Relaxed surfaces of NiFeGaO4 (P4122)

Miller indices refer to the conventional cell with roughly a = 5.9 Å, c = 8.3 Å. A slab's termination, or an adsorbate's site, needn't be the most stable one. Unless it was free, the lattice is the bulk crystal's, which may come from another functional.

A (001) slab (16 Fe, 16 Ga, 16 Ni and 64 O atoms), relaxed in r2SCAN:
112
Lattice="8.313 0 0 0 8.309 0 0 0 30.7457" pbc="T T F"
O 5.137 1.121 8.032
Ga 7.758 1.309 8.023
O 7.322 7.596 7.959
O 1.2 0.934 8.067
O 3.166 3.038 8.078
O 7.215 3.046 8.083
O 5.539 5.067 8.142
O 0.893 5.28 8.06
Fe 3.198 1.128 8.226
Ni 5.163 3.144 8.178
Fe 7.319 5.431 8.151
Ni 1.114 7.228 8.191
O 3.062 7.49 8.216
Ga 2.055 4.166 9.006
Ga 5.962 8.199 9.119
O 7.29 1.091 10.003
Fe 7.23 3.179 10.149
O 7.281 5.203 10.145
Fe 3.059 7.165 10.091
Ni 1.12 1.03 10.227
O 3.135 0.997 10.206
O 0.962 3.091 10.197
O 5.264 3.125 10.201
Ni 5.199 5.147 10.158
O 3.126 5.203 10.167
O 1.072 7.323 10.202
O 5.09 7.171 10.294
Ga 4.178 2.089 11.276
Ga 0.013 6.258 11.272
Ni 7.292 1.039 12.227
O 1.013 1.105 12.243
Fe 1.099 3.098 12.219
O 7.343 3.101 12.17
Ni 3.12 5.186 12.239
O 5.171 5.235 12.24
O 3.181 7.242 12.201
O 5.25 0.97 12.319
O 3.072 3.149 12.305
O 1.061 5.135 12.322
Fe 5.208 7.212 12.305
O 7.213 7.323 12.293
Ga 6.249 4.146 13.29
Ga 2.094 8.3 13.287
O 7.236 1.022 14.291
Fe 5.257 1.08 14.347
Ni 3.12 3.13 14.345
O 1.061 3.181 14.266
Fe 1.1 5.227 14.347
O 3.076 5.176 14.315
O 1.012 7.215 14.348
O 5.213 7.328 14.305
Ni 7.278 7.286 14.337
O 3.188 1.054 14.385
O 5.174 3.059 14.352
O 7.336 5.211 14.387
Ga 0.01 2.085 15.353
Ga 4.146 6.24 15.392
O 1.08 1.021 16.431
Fe 3.057 1.073 16.398
O 5.133 1.056 16.359
O 3.145 3.06 16.398
Ni 5.192 3.131 16.409
O 7.256 3.174 16.441
O 0.969 5.209 16.36
Fe 7.213 5.235 16.398
O 7.296 7.213 16.394
Ni 1.037 7.284 16.401
O 5.233 5.177 16.455
O 3.096 7.335 16.479
Ga 2.062 4.146 17.459
Ga 6.221 8.301 17.456
O 3.096 0.981 18.423
Fe 7.261 3.057 18.44
O 7.22 5.125 18.427
O 1.085 7.304 18.44
Ni 1.037 1.031 18.507
O 7.298 1.081 18.505
O 0.976 3.087 18.544
O 5.257 3.169 18.453
Ni 5.177 5.193 18.519
O 3.143 5.259 18.503
Fe 3.058 7.252 18.527
O 5.127 7.255 18.576
Ga 4.144 2.104 19.474
Ga 8.291 6.243 19.47
O 7.379 3.016 20.452
O 3.085 3.168 20.544
O 1.021 5.151 20.54
Ni 3.037 5.184 20.518
O 3.194 7.245 20.549
O 7.205 7.28 20.545
O 1.03 1.048 20.579
O 5.189 1.048 20.6
Ni 7.27 0.992 20.588
Fe 5.239 7.334 20.597
Fe 1.097 3.011 20.655
O 5.179 5.246 20.743
Ga 6.507 4.045 21.627
Ga 2.101 0.012 21.74
O 1.094 3.335 22.529
Fe 0.959 5.283 22.52
O 6.931 0.913 22.604
Fe 5.151 1.277 22.595
Ni 3.043 3.074 22.555
Ni 7.306 7.298 22.568
O 3.264 1.126 22.686
O 2.956 5.088 22.678
O 7.332 5.276 22.713
Ga 4.711 5.463 22.723
O 0.99 7.193 22.668
O 5.255 7.2 22.663
O 5.147 3.441 22.786
